Relaxed structures from a DFT study of Al on Si's site at the Si core of the basal 30° Shockley partial in SiC (P63mc)

They can include metastable forms and reference structures, such as a clean host or a free molecule. Learned potentials proposed many of the starting structures, and made any amorphous part.

The defect in the dipole's cell (AlC448Si447, charge -1), relaxed in r2SCAN:
896
Lattice="19.1785 -20.1684 -0.681 18.2296 20.1684 0.7312 0 0 12.3107" pbc="T T T"
Si 11.868 0.265 0.046
Si 20.816 -2.2 0.132
C 15.393 -0.33 0.087
C 17.27 -17.957 0.192
Si 20.834 -17.332 0.196
C 20.887 -15.442 0.249
C 20.896 -5.352 0.242
Si 19.107 -4.727 0.229
C 19.046 -2.833 0.158
C 24.341 -2.823 0.179
Si 15.491 -2.219 0.193
Al 26.218 -2.149 0.223
C 15.553 -15.435 0.285
Si 19.113 -14.809 0.26
C 19.141 -12.914 0.291
C 24.502 -12.927 0.315
Si 15.585 -12.289 0.325
Si 20.926 -12.289 0.292
C 15.593 -10.404 0.325
C 20.932 -10.398 0.303
Si 17.37 -9.772 0.302
Si 22.715 -9.76 0.324
C 17.362 -7.879 0.284
C 22.706 -7.862 0.318
Si 15.583 -7.261 0.298
Si 20.921 -7.241 0.284
C 15.562 -5.375 0.271
Si 13.782 -4.756 0.311
Si 24.461 -4.679 0.276
C 13.74 -2.863 0.276
Si 10.25 -2.319 0.337
C 13.806 -12.904 0.364
C 10.258 -10.391 0.426
C 26.288 -10.404 0.386
Si 12.037 -9.775 0.375
C 12.033 -7.893 0.356
Si 10.253 -7.286 0.417
Si 26.285 -7.194 0.394
C 10.249 -5.414 0.421
C 26.282 -5.286 0.362
Si 28.07 -9.763 0.452
C 28.067 -7.855 0.48
Si 8.479 -4.785 0.496
Si 29.895 -4.699 0.547
C 8.486 -2.907 0.535
C 31.678 -5.353 0.599
C 29.946 -2.804 0.606
Si 8.667 0.248 0.592
C 3.221 -2.845 0.666
Si 4.998 -2.222 0.65
Si 31.75 -2.195 0.691
C 5.074 -0.328 0.749
C 31.879 -0.298 0.837
Si 3.325 0.312 0.777
Si 35.42 0.32 0.838
Si 30.133 0.336 0.909
C 3.425 2.202 0.874
Si 7.05 2.788 0.938
C 8.847 2.114 0.989
C 30.202 2.24 1.025
Si 33.738 2.843 0.961
C 7.09 4.685 0.997
Si 5.303 5.339 0.965
Si 7.112 7.863 1.042
Si 28.479 2.969 1.139
Si 10.698 5.298 1.123
Si 32.016 5.373 1.069
C 10.69 7.211 1.125
C 28.491 4.829 1.163
Si 26.71 5.418 1.238
C 26.709 7.298 1.23
Si 12.472 7.853 1.207
Si 28.488 7.903 1.171
C 12.466 9.752 1.217
Si 24.927 10.398 1.227
C 24.929 12.28 1.223
C 24.99 2.266 1.318
C 12.497 4.683 1.259
C 23.179 4.758 1.32
Si 16.077 5.349 1.328
Si 21.404 5.373 1.341
C 16.052 7.246 1.284
C 21.383 7.266 1.309
Si 17.828 7.876 1.304
Si 23.154 7.896 1.283
C 17.818 9.765 1.293
C 23.149 9.777 1.265
Si 14.249 10.39 1.263
Si 19.597 10.399 1.292
C 14.256 12.289 1.283
C 19.605 12.292 1.3
Si 12.474 12.923 1.25
Si 17.828 12.915 1.309
Si 23.159 12.908 1.269
C 17.855 14.804 1.34
C 23.175 14.791 1.301
Si 16.082 15.438 1.34
Si 21.411 15.43 1.337
Si 25.073 0.355 1.411
C 14.339 2.189 1.422
C 19.704 2.217 1.426
Si 12.524 2.786 1.354
Si 17.918 2.836 1.426
Si 23.222 2.867 1.37
C 17.864 4.726 1.358
C 16.136 17.333 1.402
Si 17.923 17.963 1.418
C 23.337 -0.295 1.522
Si 19.807 0.32 1.533
C 18.004 19.859 1.496
C 18.057 -0.321 1.574
Si 14.452 0.298 1.6
C 19.931 -17.959 1.721
Si 18.166 -17.329 1.739
C 16.391 -2.846 1.732
C 21.71 -2.82 1.705
Si 18.149 -2.21 1.686
Si 23.492 -2.188 1.675
C 12.662 -0.352 1.694
C 18.216 -15.44 1.793
Si 16.446 -14.806 1.824
Si 21.792 -14.814 1.798
C 21.819 -12.916 1.829
Si 18.252 -12.29 1.834
C 18.26 -10.402 1.84
Si 20.04 -9.766 1.838
C 14.695 -7.881 1.847
C 20.03 -7.872 1.824
Si 18.249 -7.252 1.816
C 18.224 -5.364 1.78
C 23.578 -5.339 1.822
Si 16.442 -4.739 1.792
Si 21.783 -4.713 1.777
Si 12.828 -2.234 1.807
C 16.471 -12.913 1.854
Si 12.924 -12.276 1.913
Si 23.607 -12.291 1.851
C 12.928 -10.398 1.906
C 23.61 -10.396 1.869
Si 14.703 -9.772 1.867
Si 25.395 -9.755 1.914
C 25.388 -7.847 1.921
Si 12.914 -7.267 1.883
Si 23.598 -7.227 1.862
C 12.894 -5.38 1.867
Si 11.114 -4.759 1.943
Si 27.205 -4.647 1.919
C 27.274 -2.759 1.896
Si 9.365 -9.776 1.974
C 9.363 -7.899 1.962
Si 7.59 -7.277 2.022
Si 28.969 -7.224 2.036
C 7.598 -5.401 2.045
C 11.066 -2.832 1.95
C 28.987 -5.331 2.057
Si 5.839 -4.751 2.105
Si 7.665 -2.26 2.117
Si 32.583 -4.722 2.162
C 5.876 -2.857 2.163
C 32.637 -2.826 2.23
Si 2.348 -2.209 2.216
Si 29.056 -2.178 2.162
C 7.826 -0.368 2.195
Si 34.431 -2.202 2.268
C 2.42 -0.314 2.294
Si 0.667 0.318 2.317
Si 6.025 0.287 2.277
Si 27.635 0.541 2.336
C 34.522 -0.306 2.366
Si 32.759 0.326 2.402
C 6.125 2.174 2.445
Si 4.343 2.82 2.43
C 29.276 -0.299 2.458
C 32.846 2.219 2.496
C 4.394 4.713 2.488
Si 9.781 2.727 2.62
Si 31.09 2.857 2.565
C 9.791 4.645 2.626
C 31.126 4.75 2.614
Si 8 5.311 2.56
C 8.008 7.221 2.586
C 27.619 2.367 2.701
Si 29.369 5.417 2.693
C 29.377 7.296 2.703
Si 9.792 7.851 2.654
C 9.788 9.755 2.681
Si 11.571 10.392 2.747
Si 25.85 2.917 2.821
C 25.828 4.794 2.797
Si 13.395 5.329 2.8
Si 24.055 5.396 2.842
C 13.375 7.23 2.761
C 18.72 7.255 2.85
C 24.043 7.283 2.82
Si 15.154 7.866 2.811
Si 20.494 7.884 2.845
Si 25.818 7.902 2.776
C 15.145 9.758 2.808
C 20.486 9.771 2.83
C 25.816 9.777 2.758
Si 16.926 10.394 2.829
Si 22.262 10.402 2.809
C 11.574 12.295 2.774
C 16.934 12.291 2.843
C 22.268 12.29 2.811
Si 15.154 12.915 2.832
Si 20.496 12.914 2.839
C 11.606 2.135 2.896
C 22.353 2.231 2.929
Si 15.239 2.824 2.95
C 15.19 4.713 2.867
C 20.526 4.737 2.892
Si 18.745 5.36 2.889
C 15.182 14.807 2.864
C 20.518 14.801 2.87
Si 18.75 15.435 2.889
C 18.797 17.329 2.946
C 26.054 -0.252 2.978
Si 22.448 0.333 3.04
C 17.036 2.206 2.975
Si 20.577 2.846 2.951
C 15.402 -0.334 3.131
C 20.695 -0.309 3.093
Si 17.15 0.31 3.088
C 19.042 -2.833 3.242
Si 20.808 -2.198 3.216
C 17.27 -17.957 3.269
Si 20.836 -17.333 3.271
C 20.888 -15.443 3.326
Si 19.113 -14.809 3.337
C 15.562 -5.376 3.346
C 20.893 -5.354 3.322
Si 19.104 -4.728 3.309
C 13.741 -2.867 3.333
C 24.452 -2.789 3.257
Si 15.491 -2.223 3.258
Si 26.256 -2.129 3.281
Si 11.791 0.254 3.295
C 15.553 -15.435 3.362
C 13.807 -12.904 3.441
C 19.141 -12.914 3.368
C 24.5 -12.924 3.392
Si 15.585 -12.289 3.4
Si 20.926 -12.289 3.369
C 15.593 -10.404 3.399
C 20.932 -10.399 3.38
Si 17.37 -9.772 3.379
Si 22.714 -9.762 3.402
C 12.033 -7.893 3.433
C 17.362 -7.879 3.36
C 22.705 -7.864 3.397
Si 15.584 -7.261 3.376
Si 20.919 -7.243 3.362
C 26.284 -5.308 3.442
Si 13.783 -4.758 3.384
Si 24.483 -4.689 3.353
C 10.257 -10.389 3.505
C 26.288 -10.404 3.463
Si 12.037 -9.775 3.451
Si 28.071 -9.766 3.53
Si 10.253 -7.288 3.485
Si 26.285 -7.209 3.472
C 10.248 -5.416 3.491
C 28.069 -7.858 3.557
Si 8.476 -4.791 3.584
Si 29.898 -4.701 3.63
C 8.474 -2.918 3.646
Si 10.228 -2.317 3.597
C 31.679 -5.353 3.679
C 3.222 -2.844 3.738
C 29.957 -2.807 3.709
Si 5 -2.222 3.72
Si 31.753 -2.19 3.782
C 5.083 -0.327 3.792
Si 3.329 0.312 3.834
Si 8.593 0.262 3.841
C 31.863 -0.294 3.935
Si 35.422 0.32 3.916
C 3.428 2.202 3.948
Si 30.1 0.347 4.004
Si 7.036 2.803 4.023
Si 33.738 2.844 4.038
Si 5.299 5.344 4.043
C 8.812 2.138 4.086
C 30.205 2.239 4.109
C 7.082 4.695 4.076
Si 32.018 5.373 4.146
Si 7.111 7.863 4.119
C 10.217 -0.507 4.159
Si 28.472 2.923 4.225
C 28.487 4.802 4.243
Si 10.699 5.298 4.197
C 10.69 7.211 4.201
Si 28.487 7.905 4.249
C 12.502 4.688 4.33
Si 26.712 5.414 4.317
C 26.71 7.296 4.308
Si 12.473 7.853 4.284
C 12.466 9.752 4.296
C 23.15 9.777 4.342
Si 14.249 10.39 4.34
Si 24.927 10.399 4.304
C 24.93 12.282 4.299
Si 12.474 12.923 4.328
Si 23.159 12.908 4.345
C 24.997 2.261 4.386
Si 12.537 2.796 4.426
Si 23.225 2.863 4.443
C 17.863 4.725 4.436
C 23.182 4.754 4.397
Si 16.076 5.348 4.406
Si 21.405 5.372 4.418
C 16.051 7.245 4.362
C 21.384 7.265 4.386
Si 17.828 7.875 4.382
Si 23.154 7.896 4.36
C 17.818 9.765 4.371
Si 19.597 10.398 4.37
C 14.256 12.289 4.361
C 19.605 12.292 4.378
Si 17.828 12.915 4.387
C 17.855 14.804 4.419
C 23.175 14.792 4.373
Si 16.083 15.438 4.418
Si 21.411 15.431 4.412
Si 25.117 0.364 4.486
C 14.356 2.191 4.494
C 19.701 2.216 4.506
Si 17.915 2.835 4.505
C 16.136 17.333 4.479
Si 17.923 17.963 4.496
C 23.362 -0.289 4.582
Si 19.797 0.32 4.613
C 18.004 19.859 4.575
C 18.038 -0.319 4.655
Si 14.536 0.297 4.662
C 19.934 -17.96 4.798
Si 18.167 -17.33 4.817
C 16.379 -2.842 4.812
C 21.733 -2.819 4.77
Si 18.14 -2.209 4.765
Si 23.511 -2.176 4.756
C 12.846 -0.367 4.75
C 18.216 -15.44 4.871
Si 16.446 -14.806 4.901
Si 21.789 -14.811 4.876
C 16.471 -12.912 4.932
C 21.817 -12.914 4.907
Si 18.252 -12.29 4.912
Si 23.606 -12.293 4.93
C 18.259 -10.402 4.917
C 23.61 -10.398 4.948
Si 14.708 -9.778 4.944
Si 20.039 -9.767 4.916
C 14.705 -7.894 4.924
C 20.028 -7.872 4.903
Si 18.246 -7.252 4.894
Si 23.599 -7.228 4.938
C 12.927 -5.419 4.944
C 18.22 -5.364 4.859
C 23.583 -5.335 4.894
Si 16.436 -4.737 4.871
Si 21.786 -4.715 4.851
C 27.199 -2.732 4.916
Si 12.873 -2.261 4.881
Si 12.924 -12.276 4.99
C 12.929 -10.397 4.983
Si 25.394 -9.758 4.993
C 9.365 -7.891 5.04
C 25.388 -7.85 5
Si 12.931 -7.287 4.96
Si 11.154 -4.838 5.018
Si 27.188 -4.655 4.986
C 11.166 -3.009 5.02
Si 9.366 -9.772 5.052
Si 7.588 -7.279 5.101
Si 28.965 -7.223 5.114
C 7.59 -5.406 5.125
C 28.976 -5.323 5.134
Si 5.829 -4.757 5.183
Si 32.585 -4.723 5.24
C 5.844 -2.87 5.243
Si 7.602 -2.252 5.199
Si 29.024 -2.152 5.228
C 32.646 -2.829 5.309
Si 2.356 -2.209 5.294
Si 34.437 -2.202 5.346
C 7.614 -0.358 5.296
C 2.439 -0.314 5.37
C 34.53 -0.306 5.442
Si 0.675 0.317 5.394
Si 5.929 0.303 5.369
C 29.164 -0.264 5.518
Si 32.773 0.329 5.472
C 6.101 2.188 5.525
Si 4.333 2.832 5.51
C 32.849 2.22 5.573
Si 31.094 2.861 5.639
C 4.388 4.72 5.566
Si 8.002 5.311 5.637
Si 9.799 2.74 5.687
C 9.796 4.652 5.703
C 31.128 4.751 5.69
C 8.008 7.222 5.663
Si 9.793 7.85 5.732
C 27.591 2.372 5.776
Si 29.371 5.418 5.762
C 13.374 7.228 5.84
C 29.378 7.297 5.776
C 9.788 9.754 5.759
C 25.816 9.78 5.835
Si 11.57 10.393 5.825
C 10.244 -0.516 5.899
Si 25.836 2.925 5.896
C 15.188 4.713 5.948
C 25.822 4.798 5.875
Si 13.393 5.326 5.881
Si 24.052 5.399 5.92
C 18.721 7.255 5.927
C 24.042 7.285 5.897
Si 15.153 7.865 5.889
Si 20.494 7.884 5.923
Si 25.818 7.903 5.852
C 15.144 9.758 5.886
C 20.487 9.771 5.907
Si 16.926 10.394 5.907
Si 22.263 10.402 5.886
C 11.571 12.299 5.852
C 16.934 12.29 5.921
C 22.269 12.292 5.888
Si 15.154 12.915 5.91
Si 20.497 12.915 5.917
C 15.183 14.806 5.942
C 20.52 14.802 5.948
C 25.946 -0.283 6.042
C 11.637 2.154 5.956
C 22.358 2.23 6.004
Si 15.235 2.823 6.03
Si 20.579 2.846 6.028
C 20.528 4.736 5.969
Si 18.746 5.36 5.966
Si 18.752 15.436 5.966
C 18.801 17.331 6.024
Si 22.46 0.332 6.11
Si 27.589 0.551 6.14
C 17.032 2.207 6.056
C 15.392 -0.33 6.242
C 20.705 -0.31 6.163
Si 11.868 0.265 6.202
Si 17.144 0.311 6.186
C 17.271 -17.957 6.347
C 19.05 -2.833 6.313
C 24.431 -2.799 6.341
Si 15.489 -2.219 6.348
Si 20.82 -2.199 6.288
Si 20.834 -17.333 6.351
C 15.553 -15.435 6.44
C 20.887 -15.442 6.405
Si 19.113 -14.809 6.415
C 19.141 -12.914 6.446
Si 20.926 -12.289 6.447
C 17.361 -7.88 6.44
Si 20.919 -7.243 6.439
C 15.561 -5.376 6.427
C 20.895 -5.353 6.397
Si 19.106 -4.728 6.384
Si 24.474 -4.694 6.434
C 13.739 -2.863 6.431
Si 26.212 -2.138 6.36
C 13.806 -12.904 6.519
C 24.502 -12.927 6.47
Si 15.585 -12.289 6.48
C 15.593 -10.404 6.48
C 20.932 -10.399 6.458
C 26.288 -10.405 6.541
Si 12.037 -9.775 6.531
Si 17.369 -9.772 6.457
Si 22.714 -9.761 6.479
C 12.033 -7.893 6.511
C 22.705 -7.862 6.473
Si 15.583 -7.261 6.454
C 26.28 -5.301 6.518
Si 13.782 -4.756 6.467
Si 10.249 -2.319 6.492
C 10.258 -10.39 6.581
Si 28.071 -9.766 6.608
C 28.067 -7.856 6.635
Si 10.253 -7.286 6.572
Si 26.284 -7.209 6.55
C 10.249 -5.414 6.577
Si 8.479 -4.786 6.651
Si 29.895 -4.697 6.703
C 8.486 -2.907 6.691
Si 8.667 0.248 6.747
C 31.676 -5.35 6.755
C 3.221 -2.845 6.822
C 29.945 -2.801 6.765
Si 4.998 -2.222 6.806
Si 31.756 -2.193 6.849
C 5.074 -0.328 6.904
Si 3.325 0.312 6.933
C 31.882 -0.297 6.994
Si 35.421 0.321 6.994
C 3.425 2.202 7.029
Si 30.14 0.341 7.067
C 8.847 2.114 7.145
Si 7.05 2.788 7.094
Si 33.739 2.844 7.117
Si 5.303 5.339 7.12
C 30.203 2.242 7.18
C 7.09 4.685 7.152
Si 32.017 5.373 7.224
Si 7.112 7.862 7.197
Si 28.478 2.968 7.296
C 28.491 4.828 7.316
Si 10.698 5.298 7.278
C 10.69 7.211 7.28
Si 28.488 7.903 7.326
C 12.496 4.683 7.414
Si 26.71 5.42 7.393
C 16.052 7.246 7.439
C 26.709 7.299 7.385
Si 12.472 7.854 7.362
Si 23.154 7.896 7.438
C 12.465 9.753 7.373
C 17.818 9.765 7.448
C 23.15 9.777 7.42
Si 14.249 10.39 7.418
Si 19.597 10.399 7.447
Si 24.927 10.398 7.382
C 14.255 12.29 7.439
C 24.929 12.28 7.378
Si 12.472 12.925 7.406
Si 23.159 12.908 7.425
C 24.997 2.254 7.466
Si 12.524 2.786 7.51
Si 23.223 2.862 7.524
C 17.864 4.726 7.513
C 23.181 4.754 7.475
Si 16.077 5.349 7.483
Si 21.405 5.371 7.497
C 21.384 7.265 7.464
Si 17.828 7.876 7.459
C 19.605 12.292 7.455
Si 17.829 12.915 7.464
C 17.856 14.804 7.496
C 23.175 14.791 7.456
Si 16.083 15.438 7.496
Si 21.411 15.43 7.492
Si 25.074 0.349 7.591
C 14.339 2.19 7.578
C 19.703 2.217 7.581
Si 17.917 2.836 7.581
C 16.139 17.333 7.557
Si 17.925 17.963 7.573
C 18.055 -0.321 7.728
C 23.34 -0.297 7.678
Si 19.806 0.32 7.688
C 18.005 19.859 7.651
C 21.728 -2.822 7.85
Si 18.148 -2.21 7.84
Si 23.505 -2.182 7.85
C 12.661 -0.352 7.849
Si 14.451 0.298 7.755
C 19.932 -17.959 7.876
Si 18.166 -17.329 7.895
C 18.216 -15.44 7.949
C 18.223 -5.365 7.935
Si 16.441 -4.739 7.947
Si 21.783 -4.716 7.931
C 16.39 -2.846 7.886
Si 16.446 -14.806 7.979
Si 21.792 -14.815 7.953
C 16.471 -12.913 8.01
C 21.819 -12.917 7.984
Si 18.252 -12.29 7.99
Si 23.606 -12.293 8.006
C 18.26 -10.402 7.995
C 23.61 -10.398 8.025
Si 14.703 -9.772 8.022
Si 20.039 -9.767 7.994
C 14.694 -7.881 8.002
C 20.03 -7.872 7.979
Si 12.914 -7.267 8.038
Si 18.248 -7.252 7.971
Si 23.598 -7.228 8.017
C 12.894 -5.38 8.022
C 23.58 -5.335 7.975
C 27.203 -2.717 7.965
Si 12.827 -2.235 7.963
Si 12.924 -12.276 8.068
C 12.928 -10.398 8.061
Si 9.365 -9.776 8.129
Si 25.394 -9.758 8.07
C 9.363 -7.899 8.117
C 25.387 -7.85 8.077
Si 11.114 -4.759 8.099
Si 27.188 -4.648 8.064
C 11.066 -2.832 8.106
Si 7.59 -7.277 8.177
Si 28.964 -7.219 8.193
C 7.598 -5.401 8.2
C 28.976 -5.316 8.211
Si 5.839 -4.751 8.26
Si 32.583 -4.722 8.318
C 5.876 -2.857 8.319
Si 7.665 -2.26 8.272
Si 29.051 -2.163 8.307
C 32.643 -2.825 8.383
Si 2.349 -2.209 8.372
Si 34.436 -2.202 8.422
C 7.826 -0.368 8.351
C 2.421 -0.314 8.449
Si 6.025 0.287 8.433
C 34.524 -0.306 8.522
Si 0.667 0.318 8.472
Si 27.631 0.548 8.504
C 29.274 -0.293 8.611
Si 32.762 0.328 8.559
C 6.125 2.174 8.6
Si 4.343 2.82 8.585
C 4.394 4.713 8.643
C 32.846 2.22 8.651
Si 31.091 2.859 8.721
Si 8 5.311 8.716
C 8.008 7.221 8.741
Si 9.781 2.727 8.775
C 9.791 4.645 8.781
C 31.126 4.75 8.769
Si 29.37 5.418 8.847
Si 9.792 7.851 8.809
C 9.787 9.755 8.837
C 27.619 2.372 8.858
C 25.828 4.796 8.949
C 13.375 7.23 8.916
C 29.377 7.297 8.857
Si 25.818 7.902 8.931
C 25.816 9.778 8.913
Si 11.569 10.394 8.903
C 11.57 12.3 8.93
Si 25.849 2.921 8.976
C 15.19 4.713 9.023
C 20.525 4.737 9.047
Si 13.395 5.329 8.955
Si 18.745 5.36 9.044
Si 24.054 5.397 8.998
C 18.72 7.255 9.005
C 24.043 7.284 8.975
Si 15.154 7.866 8.966
Si 20.493 7.884 9.001
C 15.145 9.758 8.963
C 20.486 9.771 8.985
Si 16.926 10.394 8.985
Si 22.262 10.402 8.964
C 16.934 12.291 8.998
C 22.268 12.29 8.966
Si 15.153 12.916 8.987
Si 20.496 12.914 8.995
C 15.182 14.807 9.019
C 20.518 14.801 9.026
Si 18.751 15.435 9.044
C 26.051 -0.245 9.14
C 11.606 2.135 9.052
C 17.036 2.206 9.13
C 22.352 2.231 9.081
Si 15.239 2.824 9.105
Si 20.576 2.846 9.105
C 18.798 17.33 9.102
C 20.693 -0.31 9.243
Si 17.149 0.31 9.243
Si 22.444 0.332 9.2
C 15.402 -0.334 9.286
C 17.271 -17.957 9.425
Si 20.836 -17.333 9.427
C 19.042 -2.834 9.391
C 24.449 -2.786 9.42
Si 15.491 -2.223 9.413
Si 20.809 -2.2 9.366
C 15.553 -15.434 9.518
C 20.888 -15.443 9.482
Si 19.113 -14.809 9.493
C 19.141 -12.914 9.524
C 24.5 -12.924 9.548
Si 20.925 -12.289 9.524
C 20.932 -10.399 9.535
Si 17.37 -9.772 9.534
C 17.362 -7.88 9.516
Si 15.584 -7.261 9.531
Si 20.919 -7.243 9.517
C 15.562 -5.376 9.501
C 20.893 -5.355 9.475
Si 13.783 -4.758 9.539
Si 19.104 -4.728 9.462
Si 24.48 -4.687 9.514
C 13.741 -2.867 9.488
Si 26.254 -2.124 9.454
Si 11.791 0.254 9.45
C 13.807 -12.904 9.596
Si 15.585 -12.289 9.556
C 15.593 -10.404 9.555
C 26.288 -10.403 9.619
Si 12.037 -9.775 9.607
Si 22.714 -9.762 9.557
C 12.034 -7.893 9.589
C 22.704 -7.865 9.55
Si 10.253 -7.288 9.641
Si 26.284 -7.206 9.627
C 10.248 -5.416 9.647
C 26.28 -5.304 9.59
C 10.257 -10.389 9.66
Si 28.071 -9.764 9.685
C 28.067 -7.855 9.712
Si 8.476 -4.791 9.74
C 31.677 -5.352 9.832
Si 29.896 -4.695 9.787
C 8.474 -2.918 9.801
C 29.96 -2.802 9.847
Si 10.228 -2.317 9.753
C 3.222 -2.844 9.893
Si 5 -2.222 9.875
Si 31.755 -2.188 9.929
C 5.083 -0.327 9.948
Si 3.329 0.312 9.99
Si 8.593 0.262 9.997
C 31.864 -0.293 10.089
Si 35.423 0.32 10.072
C 3.428 2.202 10.104
Si 30.099 0.347 10.164
C 8.812 2.138 10.241
Si 7.036 2.803 10.179
Si 33.738 2.844 10.194
C 7.082 4.695 10.231
Si 5.299 5.344 10.199
C 10.217 -0.507 10.315
C 30.206 2.24 10.263
Si 32.017 5.373 10.302
Si 7.111 7.863 10.275
Si 28.474 2.929 10.383
C 28.487 4.807 10.396
Si 10.699 5.298 10.353
C 10.69 7.212 10.357
Si 12.473 7.853 10.439
Si 28.487 7.905 10.404
C 24.99 2.279 10.531
C 12.502 4.688 10.485
Si 26.712 5.414 10.472
C 16.051 7.245 10.517
C 21.382 7.267 10.541
C 26.71 7.296 10.463
Si 17.828 7.876 10.537
Si 23.154 7.896 10.516
C 12.465 9.753 10.45
C 17.818 9.765 10.526
C 23.15 9.777 10.498
Si 14.249 10.39 10.496
Si 19.597 10.399 10.525
Si 24.927 10.399 10.459
C 14.255 12.29 10.516
C 19.605 12.292 10.533
C 24.93 12.282 10.454
Si 12.473 12.924 10.484
Si 17.828 12.915 10.542
Si 23.159 12.908 10.5
C 23.175 14.792 10.529
Si 25.106 0.384 10.648
C 14.356 2.191 10.65
Si 12.537 2.796 10.581
Si 23.222 2.87 10.597
C 17.863 4.725 10.591
C 23.178 4.759 10.552
Si 16.076 5.348 10.561
Si 21.403 5.374 10.574
C 17.855 14.804 10.574
Si 16.083 15.438 10.573
Si 21.411 15.431 10.568
C 16.137 17.333 10.634
C 23.353 -0.287 10.734
C 19.701 2.216 10.66
Si 17.915 2.834 10.66
Si 17.924 17.963 10.651
C 18.005 19.859 10.731
C 18.038 -0.32 10.809
Si 14.537 0.297 10.817
Si 19.797 0.319 10.768
C 21.716 -2.818 10.915
Si 18.142 -2.209 10.918
Si 23.5 -2.181 10.928
C 12.846 -0.367 10.906
C 19.934 -17.96 10.953
Si 18.167 -17.331 10.972
C 18.216 -15.44 11.027
Si 21.789 -14.81 11.031
Si 18.247 -7.252 11.049
C 18.221 -5.364 11.013
C 23.579 -5.342 11.045
Si 16.437 -4.737 11.026
Si 21.785 -4.712 11.005
C 16.38 -2.842 10.966
C 27.249 -2.755 10.983
Si 12.873 -2.261 11.036
Si 16.446 -14.806 11.057
C 16.471 -12.912 11.087
C 21.817 -12.914 11.062
Si 12.924 -12.276 11.145
Si 18.252 -12.29 11.068
Si 23.606 -12.292 11.085
C 12.929 -10.397 11.139
C 18.259 -10.402 11.073
C 23.61 -10.396 11.103
Si 14.708 -9.777 11.1
Si 20.039 -9.767 11.072
Si 25.395 -9.755 11.149
C 14.706 -7.894 11.08
C 20.029 -7.872 11.058
Si 12.931 -7.287 11.116
Si 23.598 -7.227 11.092
C 12.927 -5.419 11.099
Si 27.194 -4.634 11.13
Si 9.366 -9.772 11.208
C 9.365 -7.891 11.195
C 25.389 -7.846 11.156
Si 11.154 -4.838 11.173
C 11.167 -3.009 11.175
Si 7.589 -7.279 11.256
Si 28.966 -7.221 11.271
C 7.59 -5.406 11.281
C 28.979 -5.326 11.289
Si 5.829 -4.757 11.339
Si 32.584 -4.723 11.394
C 5.844 -2.87 11.398
Si 7.602 -2.252 11.354
Si 2.355 -2.209 11.449
Si 29.012 -2.158 11.369
C 32.644 -2.829 11.461
Si 34.435 -2.202 11.5
C 7.614 -0.358 11.451
C 2.439 -0.314 11.526
Si 0.675 0.317 11.549
Si 5.929 0.303 11.524
C 34.529 -0.307 11.597
Si 32.772 0.328 11.628
C 29.159 -0.264 11.669
C 6.101 2.188 11.681
C 32.849 2.22 11.729
Si 4.333 2.832 11.665
C 4.388 4.72 11.721
Si 9.8 2.74 11.843
Si 31.094 2.86 11.796
C 31.127 4.751 11.846
Si 8.002 5.312 11.792
C 8.008 7.222 11.819
C 27.596 2.385 11.931
C 9.796 4.652 11.858
Si 29.371 5.419 11.918
C 29.378 7.297 11.932
Si 9.793 7.851 11.887
C 9.788 9.755 11.914
C 25.821 4.8 12.03
Si 13.393 5.326 12.036
C 13.374 7.228 11.995
Si 15.153 7.865 12.044
Si 25.818 7.903 12.008
C 15.144 9.758 12.04
C 25.816 9.78 11.99
Si 11.57 10.394 11.98
Si 22.263 10.402 12.042
C 11.572 12.298 12.007
C 22.269 12.292 12.044
C 10.244 -0.516 12.055
C 11.637 2.154 12.111
Si 25.835 2.924 12.05
C 15.188 4.712 12.104
C 20.526 4.737 12.124
Si 18.746 5.36 12.122
Si 24.051 5.4 12.076
C 18.721 7.256 12.082
C 24.042 7.286 12.052
Si 20.494 7.885 12.078
C 20.486 9.771 12.062
Si 16.926 10.394 12.062
C 16.934 12.29 12.076
Si 15.154 12.915 12.065
Si 20.497 12.915 12.072
C 15.183 14.806 12.096
C 20.52 14.802 12.103
Si 18.751 15.436 12.122
C 25.926 -0.205 12.174
C 17.033 2.206 12.212
C 22.358 2.234 12.159
Si 15.236 2.823 12.186
Si 20.579 2.846 12.183
C 18.801 17.331 12.18
C 20.703 -0.31 12.319
Si 17.145 0.311 12.341
Si 22.458 0.334 12.264
Si 27.574 0.557 12.285
